Relaxed surfaces of Ba3In2P4O16 (P21/c)

Miller indices refer to the conventional cell with roughly a = 9.1 Å, b = 9.8 Å, c = 9.3 Å, beta = 115.2°. A slab's termination, or an adsorbate's site, needn't be the most stable one. Unless it was free, the lattice is the bulk crystal's, which may come from another functional.

A (010) slab (12 Ba, 8 In, 64 O and 16 P atoms), relaxed in r2SCAN:
100
Lattice="8.7824 0 0 -3.8352 8.3367 0 0 0 34.5798" pbc="T T F"
O 7.396 2.092 7.803
O 0.619 0.499 7.965
O 3.962 4.198 8.288
P 8.097 0.995 8.547
Ba 2.978 0.075 8.562
O 3.298 8.071 8.787
In 3.842 6.096 9.181
O 4.818 1.989 9.371
P 3.879 3.191 9.51
O 2.444 2.631 9.602
O 0.007 6.155 9.633
Ba -1.747 3.967 9.677
O 5.796 6.479 9.743
O -0.488 1.559 10.039
O 2.351 6.02 10.558
O 4.337 4.073 10.675
P 0.862 5.732 10.827
O 1.842 0.042 10.985
O 0.583 4.251 11.131
P -2.816 7.093 11.189
In 1.206 2.131 11.259
Ba 6.227 0.46 11.514
O 4.606 7.333 11.84
O -2.086 6.003 11.989
O 0.636 6.643 12.067
O 6.519 3.129 12.589
O 2.729 2.3 12.731
O -0.178 1.834 12.857
Ba 4.278 4.578 13.18
P -1.085 2.913 13.526
In -0.714 6.278 13.636
O -1.367 8.325 13.779
O -0.293 4.177 13.901
P 2.892 1.447 14.029
O 4.398 1.555 14.35
O 2.808 6.368 14.495
O -2.492 5.932 14.824
O 7.301 2.248 14.874
Ba 4.876 8.269 14.861
O 2.011 1.98 15.155
O 0.426 6.621 15.399
P 1.938 6.769 15.683
O 5.121 4.006 15.823
In 5.525 1.923 16.114
O 2.306 8.212 16.062
P 5.922 5.265 16.182
Ba 0.625 3.618 16.58
O 2.177 5.831 16.91
O 5.054 6.346 16.877
O -1.641 5.012 17.059
O 0.276 0.844 17.521
O 4.095 1.662 17.67
O 6.972 2.178 17.703
Ba -1.292 7.786 18
P 7.839 1.096 18.398
O 4.223 4.044 18.518
In 3.607 6.091 18.466
O 3.203 8.174 18.757
P 3.856 2.6 18.897
O 2.344 2.452 19.181
O 0.094 6.148 19.425
Ba 6.794 4.1 19.719
O 5.383 6.416 19.706
O -0.575 1.763 19.756
O 4.726 2.199 20.084
O 2.48 5.724 20.23
P 0.974 5.616 20.551
O 1.625 0.009 20.679
O 0.551 4.157 20.801
In 1.204 2.109 20.943
P -3.002 7.081 21.054
Ba 6.196 0.409 21.4
O -2.095 6.003 21.723
O 0.812 6.468 21.849
O 4.602 7.297 21.991
O 2.554 2.474 22.513
O -0.169 1.834 22.59
O 6.524 3.164 22.74
Ba 4.309 4.628 23.066
In -0.712 6.299 23.321
O 2.501 0.083 23.449
P -0.898 2.925 23.39
O -0.075 4.211 23.595
P 2.779 1.564 23.753
O 2.419 8.241 23.905
O 4.269 1.852 24.022
O -2.406 5.727 24.541
O 7.714 2.31 24.837
O 1.925 1.987 24.946
Ba -3.664 8.135 24.902
O 0.526 6.799 24.978
P 1.962 7.359 25.07
O 2.9 6.157 25.209
In 5.759 1.928 25.399
O 5.215 3.903 25.793
Ba 1.061 4.243 26.018
P 6.179 5.163 26.033
O 5.88 0.029 26.291
O -1.299 4.667 26.615
O 5.479 6.26 26.777

A (110) slab (12 Ba, 8 In, 64 O and 16 P atoms), relaxed in r2SCAN with the first 37 atoms held:
100
Lattice="9.1766 0 0 3.6705 12.5375 0 0 0 28.6528" pbc="T T F"
O 7.351 1.951 11.98
In 9.694 10.256 12.049
O 7.826 6.209 12.163
O 9.315 8.164 12.186
O 11.826 10.126 12.303
O 2.762 2.641 12.549
O 9.809 4.071 12.519
O 3.713 5.737 12.455
O 4.727 8.719 12.644
O 5.25 1.237 13.107
P 1.422 2.974 13.256
P 3.787 9.79 13.282
O 0.662 1.671 13.465
O 4.546 11.082 13.575
Ba 10.745 6.465 13.784
Ba 6.69 12.525 14.037
O 7.295 3.847 14.055
O 9.609 10.884 14.094
Ba 4.588 3.73 14.326
O 1.882 3.613 14.598
Ba 6.157 7.472 14.615
O 3.238 9.113 14.559
Ba 7.608 0.995 14.868
O 8.301 8.916 15.078
O 8.515 5.789 15.188
P 7.755 4.486 15.397
P 9.06 10.207 15.371
O 3.926 6.223 15.546
O 8.12 11.279 16.009
O 8.544 3.389 16.134
O 6.414 4.819 16.103
O 5.464 1.723 16.198
O 10.198 9.871 16.35
O 1.351 1.251 16.49
O 3.532 11.834 16.466
In 3.153 9.742 16.603
O 1.826 5.509 16.672
O 10.725 8.775 7.812
O 9.992 3.788 8.031
Ba 8.235 8.862 8.435
O 8.347 1.84 8.636
Ba 6.439 0.206 8.65
O 11.946 10.906 8.669
Ba 1.968 5.95 8.936
P 11.354 9.544 9.002
P 9.26 2.988 9.104
O 7.781 11.351 9.182
O 3.215 8.571 9.627
O 10.128 9.809 9.944
O 1.177 2.256 9.994
O 8.461 3.974 9.979
O 9.106 6.912 10.018
O 5.643 10.468 10.17
O 3.552 4.361 10.277
O 4.844 6.423 10.277
P 6.916 11.328 10.45
O 5.2 1.722 10.565
In 3.156 2.306 10.587
O 7.184 8.211 10.736
In 5.046 8.478 10.669
O 2.717 0.201 10.81
P 4.47 5.247 11.223
Ba 3.754 12.536 11.183
P 8.355 7.338 11.289
O 10.154 12.315 11.357
O 5.647 4.386 11.661
O 7.663 10.826 11.693
P 6.015 1.201 11.803
In 7.762 4.079 11.96
O 5.205 9.168 16.648
O 3.581 3.158 16.842
In 1.431 3.352 16.887
P 3.154 6.264 16.874
O 2.69 7.698 17.23
P 0.784 0.132 17.426
P 4.693 2.245 17.428
O 6.485 7.232 17.418
Ba 9.119 7.571 17.846
P 5.936 8.623 17.916
O 5.591 11.778 17.926
In 6.008 5.191 18.097
O 3.975 5.752 18.086
In 7.651 11.543 18.058
O 7.211 9.459 18.197
O 4.138 1.111 18.281
O 5.618 3.102 18.363
O 9.13 0.747 18.51
O 11.814 10.148 18.643
O 7.967 5.273 18.674
O 9.595 11.498 18.735
O 9.902 3.61 18.783
O 5.079 8.44 19.13
P 10.597 10.58 19.527
P 9.107 4.649 19.618
O 9.997 5.869 19.913
O 9.934 9.233 19.897
Ba 7.399 1.456 20.034
Ba 2.85 7.718 20.084
O 8.428 3.911 20.745
O 11.078 11.413 20.697

A (102) slab (24 Ba, 16 In, 128 O and 32 P atoms), relaxed in r2SCAN with the first 92 atoms held:
200
Lattice="9.6711 0 0 0 22.9665 0 0 0 29.7831" pbc="T T F"
O 3.646 0.935 12.319
O 1.189 12.418 12.319
O 7.535 3.327 12.373
O 6.972 14.811 12.373
O 0.887 1.725 12.578
P 8.407 4.562 12.558
In 6.086 7.005 12.595
P 8.846 8.82 12.576
O 3.949 13.209 12.578
P 6.1 16.045 12.558
In 8.421 18.489 12.595
P 5.661 20.304 12.576
O 0.357 7.86 12.674
O 4.478 19.344 12.674
Ba 7.906 0.672 12.835
Ba 6.601 12.155 12.835
O 2.777 9.807 13.23
O 9.136 10.199 13.212
O 2.058 21.29 13.23
O 5.371 21.682 13.212
Ba 4.836 3.3 13.298
Ba 0 14.783 13.298
O 4.3 7.884 13.383
O 7.613 8.276 13.366
O 0.535 19.367 13.383
O 6.894 19.759 13.366
Ba 1.765 5.928 13.76
Ba 3.071 17.411 13.76
O 5.193 10.223 13.921
O 9.314 21.706 13.921
P 1.264 2.038 14.037
O 8.784 4.874 14.017
P 4.01 9.263 14.019
In 1.251 11.078 14
P 3.572 13.521 14.037
O 5.723 16.358 14.017
P 0.825 20.746 14.019
In 3.585 22.561 14
O 2.137 3.272 14.222
O 2.699 14.756 14.222
O 6.025 5.665 14.276
O 8.482 17.148 14.276
O 1.971 0.842 14.729
O 2.865 12.326 14.729
O 9.588 2.144 14.809
O 4.919 13.627 14.809
O 4.753 1.156 14.974
O 0.083 12.639 14.974
O 6.806 2.458 15.054
O 7.7 13.941 15.054
O 3.646 9.118 15.507
O 1.189 20.601 15.507
O 6.972 0.028 15.561
O 7.535 11.511 15.561
P 6.1 1.262 15.746
P 8.407 12.745 15.746
In 8.421 3.706 15.783
P 5.661 5.52 15.764
O 0.887 9.909 15.766
In 6.086 15.189 15.783
P 8.846 17.004 15.764
O 3.949 21.392 15.766
O 4.478 4.56 15.862
O 0.357 16.044 15.862
Ba 7.906 8.855 16.023
Ba 6.601 20.339 16.023
O 2.058 6.507 16.418
O 5.371 6.899 16.4
O 2.777 17.99 16.418
O 9.136 18.382 16.4
Ba 0 0 16.486
Ba 4.836 11.483 16.486
O 0.535 4.584 16.571
O 6.894 4.976 16.554
O 4.3 16.067 16.571
O 7.613 16.459 16.554
Ba 3.071 2.628 16.948
Ba 1.765 14.111 16.948
O 9.314 6.923 17.109
O 5.193 18.406 17.109
O 5.723 1.574 17.205
P 0.825 5.963 17.207
In 3.585 7.778 17.188
P 1.264 10.221 17.225
O 8.784 13.058 17.205
P 4.01 17.446 17.207
In 1.251 19.261 17.188
P 3.572 21.704 17.225
O 2.137 11.456 17.41
O 2.699 22.939 17.41
O 8.482 2.365 17.464
O 6.025 13.849 17.464
O 5.164 8.024 8.428
O 9.343 19.507 8.428
O 7.491 0.744 8.662
O 7.57 8.808 8.72
O 4.483 11.458 8.706
O 7.015 12.227 8.662
O 6.937 20.291 8.72
O 0.352 22.942 8.706
O 7.128 6.415 9.048
O 7.379 17.899 9.048
P 6.443 7.788 9.178
P 8.063 19.271 9.178
O 3.984 4.824 9.349
O 0.851 16.307 9.349
P 8.87 0.633 9.384
P 5.636 12.116 9.384
Ba 6.415 3.969 9.61
Ba 8.092 15.452 9.61
In 8.002 10.567 9.69
In 6.504 22.05 9.69
O 9.222 2.059 9.944
O 5.285 13.543 9.944
O 2.859 1.6 10.058
O 1.977 13.083 10.058
Ba 9.582 6.791 10.151
Ba 3.799 9.315 10.208
O 0.268 11.255 10.157
Ba 4.925 18.274 10.151
Ba 1.037 20.798 10.208
O 4.568 22.738 10.157
O 6.068 11.141 10.596
O 8.438 22.625 10.596
P 3.537 5.357 10.681
O 2.667 6.626 10.651
O 6.069 8.046 10.701
P 1.299 16.841 10.681
O 2.168 18.109 10.651
O 8.438 19.53 10.701
P 4.089 1.09 10.838
P 0.747 12.573 10.838
O 5.277 2.06 10.872
In 1.329 2.787 10.877
O 9.229 13.544 10.872
In 3.507 14.271 10.877
O 8.553 9.02 11.091
O 5.953 20.503 11.091
O 2.713 4.255 11.475
O 2.122 15.739 11.475
O 4.785 5.516 11.624
O 0.05 17 11.624
O 0.059 4.463 11.709
O 4.777 15.946 11.709
O 7.704 5.769 11.875
O 6.802 17.252 11.875
O 1.967 9.015 17.908
O 2.869 20.498 17.908
O 9.612 10.321 18.074
O 4.894 21.804 18.074
O 4.886 9.267 18.159
O 9.621 20.75 18.159
O 6.958 10.528 18.308
O 7.549 22.011 18.308
O 1.118 5.763 18.692
O 3.718 17.246 18.692
In 6.164 0.512 18.907
O 0.442 1.239 18.911
P 8.924 2.21 18.945
In 8.342 11.996 18.907
O 4.394 12.723 18.911
P 5.582 13.693 18.945
O 3.602 6.737 19.083
O 7.004 8.157 19.132
P 6.135 9.426 19.102
O 1.234 18.22 19.083
O 7.503 19.64 19.132
P 8.372 20.909 19.102
O 3.603 3.642 19.188
O 1.233 15.125 19.188
O 9.403 3.528 19.626
Ba 5.872 5.468 19.575
Ba 0.09 7.992 19.632
O 5.103 15.012 19.626
Ba 8.634 16.952 19.575
Ba 4.746 19.475 19.632
O 7.694 1.7 19.725
O 6.812 13.183 19.725
O 4.386 1.241 19.839
O 0.449 12.724 19.839
In 1.669 4.216 20.093
In 3.167 15.7 20.093
Ba 3.257 10.814 20.173
Ba 1.579 22.297 20.173
P 4.035 2.667 20.399
O 5.687 9.959 20.435
P 0.801 14.15 20.399
O 8.82 21.443 20.435
P 3.228 6.995 20.605
P 1.608 18.479 20.605
O 2.543 8.368 20.735
O 2.293 19.851 20.735
O 2.656 2.556 21.121
O 5.188 3.325 21.078
O 2.102 5.975 21.063
O 2.18 14.039 21.121
O 9.319 14.808 21.078
O 2.734 17.459 21.063
O 4.507 6.759 21.355
O 0.328 18.242 21.355

A (111) slab (18 Ba, 12 In, 96 O and 24 P atoms), relaxed in r2SCAN with the first 52 atoms held:
150
Lattice="13.0638 0 0 4.5813 12.5201 0 0 0 28.7877" pbc="T T F"
Ba 7.16 4.851 12.229
Ba 9.45 11.111 12.229
O 12.349 2.509 12.475
O 7.075 0.353 12.635
In 10.235 2.38 12.705
O 5.8 2.488 12.723
Ba 13.482 10.858 12.704
O 1.58 1.754 12.928
In 3.645 2.316 12.873
O 4.559 5.632 12.998
O 11.245 5.942 13.071
O 8.155 2.567 13.328
O 10.323 8.743 13.253
P 6.903 1.647 13.419
O 4.663 8.55 13.408
P 13.41 2.384 13.614
O 10.267 0.572 13.865
O 15.47 9.646 13.919
O 4.029 0.565 14.063
O 13.708 3.744 14.239
P 10.414 5.377 14.237
O 8.949 5.795 14.24
O 10.47 3.828 14.3
Ba 13.805 6.368 14.284
O 4.624 10.833 14.318
P 4.556 5.08 14.434
P 3.859 9.472 14.353
O 3.791 3.719 14.47
Ba 7.674 8.184 14.504
O 12.529 8.757 14.548
O 11.008 10.725 14.488
O 7.77 10.808 14.549
P 11.065 9.175 14.551
O 12.868 1.467 14.725
O 6.63 1.46 14.922
O 6.008 4.906 14.868
P 8.068 12.168 15.173
P 9.995 0.385 15.368
O 3.752 6.002 15.38
O 11.156 5.809 15.534
O 13.324 11.985 15.46
O 10.234 8.61 15.717
O 3.856 8.92 15.79
O 2.253 0.278 15.859
In 4.77 12.236 15.914
Ba 7.996 3.694 16.084
O 15.679 12.064 16.064
In 11.244 12.172 16.083
O 9.822 1.679 16.153
O 9.129 12.043 16.313
Ba 12.029 3.441 16.558
Ba 14.319 9.701 16.558
Ba 12.941 0.056 7.918
O 4.943 8.044 7.949
O 9.9 10.147 8.192
O 16.414 10.063 8.167
O 8.065 12.51 8.44
O 5.76 10.391 8.451
Ba 6.284 5.955 8.648
P 4.622 9.289 8.711
O 12.378 9.873 8.661
O 14.625 12.27 8.724
In 7.919 10.339 8.819
O 2.952 3.865 8.965
In 14.444 10.01 9.033
O 10.859 3.539 9.305
P 11.007 10.204 9.295
O 8.442 4.538 9.431
O 7.684 8.406 9.597
O 14.538 8.074 9.678
O 1.599 1.02 9.764
P 2.995 0.411 9.852
O 11.056 11.596 9.946
O 5.322 3.813 9.983
P 9.893 4.473 10.008
Ba 6.768 1.607 10.088
P 3.826 4.284 10.118
O 3.975 5.849 10.144
O 10.508 5.897 10.076
P 10.537 0.025 10.174
O 11.992 0.494 10.173
Ba 13.532 3.514 10.212
O 4.455 9.113 10.237
O 10.558 9.238 10.416
O 7.427 11.509 10.556
O 4.013 1.144 10.74
O 13.657 5.941 10.755
O 15.124 11.083 10.787
O 9.62 0.919 11.013
P 14.036 7.378 10.965
O 6.24 7.109 11.131
P 7.456 8.086 11.103
O 3.174 3.784 11.44
O 9.637 3.966 11.486
In 10.79 7.372 11.517
O 12.833 8.152 11.582
O 8.595 7.246 11.694
In 4.142 7.304 11.673
Ba 5.114 11.304 11.789
O 15.164 7.482 12.046
O 7.219 9.311 11.96
O 6.375 7.301 16.797
O 12.965 7.279 16.976
O 14.292 5.157 17.143
In 4.28 7.195 17.056
O 8.698 6.657 17.218
In 10.783 7.205 17.23
O 11.803 10.512 17.265
Ba 3.267 3.016 17.362
O 5.311 10.803 17.474
O 12.813 1.021 17.588
O 7.251 1.014 17.705
P 14.056 6.523 17.741
O 15.28 7.474 17.67
P 7.464 7.243 17.906
O 6.242 3.339 17.975
O 10.985 5.421 18.422
O 4.038 5.509 18.548
P 6.34 1.866 18.611
O 4.528 8.628 18.649
O 7.667 8.584 18.591
O 4.928 1.345 18.72
O 13.763 2.982 18.657
O 11.064 8.591 18.739
P 4.625 10.208 18.704
Ba 8.137 11.399 18.72
Ba 10.309 0.528 18.801
O 10.353 3.077 18.771
P 11.615 10.043 18.751
O 16.214 10.664 18.85
O 1.94 0.896 18.91
P 0.517 1.403 18.903
O 6.939 6.278 19.022
O 13.724 6.447 19.271
O 13.084 10.021 19.297
P 10.495 4.42 19.492
O 10.663 10.946 19.493
In 7.064 4.311 19.747
O 7.089 2.193 19.943
In 13.628 4.501 19.982
O 5.466 10.44 19.97
O 12.669 1.143 20.065
P 3.901 5.402 20.091
O 9.136 4.779 20.151
Ba 15.035 8.674 20.161
O 2.66 4.494 20.401
O 11.631 4.388 20.588
O 5.199 4.762 20.676
Ba 6.089 8.084 20.696
O 3.73 6.779 20.756
